Relaxed structures from a DFT study of SiH2Cl2 adsorbed on bare Pd(111)

They can include metastable forms and reference structures, such as a clean host or a free molecule. Learned potentials proposed many of the starting structures, and made any amorphous part.

A slab (Cl2H2Pd64Si), relaxed in rev-vdW-DF2 with the first 32 atoms held:
69
Lattice="11.0752 0 0 -5.5376 9.5914 0 0 0 28.182" pbc="T T F"
Pd 0 1.599 5.033
Pd 2.769 1.599 5.033
Pd 5.539 1.599 5.033
Pd 8.308 1.599 5.033
Pd -1.384 3.997 5.033
Pd 1.384 3.997 5.033
Pd 4.154 3.997 5.033
Pd 6.923 3.997 5.033
Pd -2.769 6.395 5.033
Pd 0 6.395 5.033
Pd 2.769 6.395 5.033
Pd 5.539 6.395 5.033
Pd -4.154 8.793 5.033
Pd -1.384 8.793 5.033
Pd 1.384 8.793 5.033
Pd 4.154 8.793 5.033
Pd 1.384 0.799 7.293
Pd 4.154 0.799 7.293
Pd 6.923 0.799 7.293
Pd 9.692 0.799 7.293
Pd 0 3.198 7.293
Pd 2.769 3.198 7.293
Pd 5.539 3.198 7.293
Pd 8.308 3.198 7.293
Pd -1.384 5.595 7.293
Pd 1.384 5.595 7.293
Pd 4.154 5.595 7.293
Pd 6.923 5.595 7.293
Pd -2.769 7.994 7.293
Pd 0 7.994 7.293
Pd 2.769 7.994 7.293
Pd 5.539 7.994 7.293
Pd -0.004 0.007 9.54
Pd 5.537 0.004 9.549
Pd 8.3 -0.001 9.54
Pd -1.384 2.402 9.548
Pd 4.148 2.407 9.545
Pd 6.918 2.401 9.534
Pd 5.527 4.795 9.545
Pd 8.306 4.793 9.541
Pd -4.154 7.193 9.533
Pd 4.149 7.196 9.544
Pd -2.764 9.59 9.536
Pd 1.381 2.4 9.555
Pd -0.002 4.801 9.564
Pd 2.766 4.793 9.566
Pd -1.379 7.191 9.552
Pd 1.383 7.194 9.558
Pd -0.011 1.562 11.842
Pd 2.774 1.572 11.808
Pd 5.526 1.622 11.807
Pd 8.284 1.6 11.801
Pd -1.43 4.009 11.841
Pd 6.91 4.003 11.805
Pd -2.784 6.388 11.812
Pd 5.555 6.413 11.806
Pd -4.153 8.791 11.803
Pd -1.414 8.804 11.839
Pd 1.403 8.825 11.841
Pd 4.159 8.803 11.805
Pd 1.375 3.962 11.887
Pd 4.156 3.997 11.87
Pd -0.006 6.387 11.857
Pd 2.809 6.444 11.86
H -0.001 8.029 12.638
H -0.077 3.153 12.677
Si 2.393 5.062 13.606
Cl 3.929 4.166 14.729
Cl 1.132 5.77 15.095

A slab (Cl2H2Pd64Si), relaxed in vdW-DF2 with the first 32 atoms held:
69
Lattice="11.5682 0 0 -5.7841 10.0183 0 0 0 29.4364" pbc="T T F"
Pd 0 1.671 5.257
Pd 2.892 1.671 5.257
Pd 5.785 1.671 5.257
Pd 8.677 1.671 5.257
Pd -1.446 4.175 5.257
Pd 1.445 4.175 5.257
Pd 4.339 4.175 5.257
Pd 7.231 4.175 5.257
Pd -2.892 6.68 5.257
Pd 0 6.68 5.257
Pd 2.892 6.68 5.257
Pd 5.785 6.68 5.257
Pd -4.339 9.184 5.257
Pd -1.446 9.184 5.257
Pd 1.445 9.184 5.257
Pd 4.339 9.184 5.257
Pd 1.445 0.835 7.618
Pd 4.339 0.835 7.618
Pd 7.231 0.835 7.618
Pd 10.123 0.835 7.618
Pd 0 3.34 7.618
Pd 2.892 3.34 7.618
Pd 5.785 3.34 7.618
Pd 8.677 3.34 7.618
Pd -1.446 5.844 7.618
Pd 1.445 5.844 7.618
Pd 4.339 5.844 7.618
Pd 7.231 5.844 7.618
Pd -2.892 8.349 7.618
Pd 0 8.349 7.618
Pd 2.892 8.349 7.618
Pd 5.785 8.349 7.618
Pd 2.892 0.003 9.956
Pd 5.786 -0.001 9.969
Pd 11.562 0.008 9.962
Pd -1.442 2.51 9.972
Pd 1.443 2.52 9.996
Pd 4.333 2.509 9.954
Pd 7.23 2.506 9.951
Pd -2.887 5.007 9.96
Pd 0.003 5.011 9.993
Pd 2.884 5.011 9.988
Pd 5.779 5.011 9.957
Pd -1.441 7.513 9.967
Pd 1.45 7.512 9.986
Pd 4.323 7.51 9.984
Pd 7.226 7.516 9.954
Pd 2.889 10.017 9.959
Pd 2.909 1.646 12.331
Pd 5.78 1.691 12.319
Pd 8.659 1.665 12.316
Pd 4.363 4.161 12.337
Pd 7.226 4.176 12.322
Pd -2.91 6.672 12.329
Pd 5.811 6.687 12.329
Pd -4.338 9.182 12.323
Pd 4.348 9.185 12.328
Pd 0.007 1.628 12.376
Pd -1.492 4.191 12.377
Pd -0.02 6.673 12.364
Pd -1.485 9.202 12.366
Pd 1.484 9.213 12.369
Pd 1.467 4.152 12.495
Pd 2.949 6.707 12.456
H -0.006 8.399 13.045
H -0.101 3.281 13.116
Si 2.326 5.404 14.265
Cl 3.822 4.532 15.482
Cl 0.97 6.162 15.683
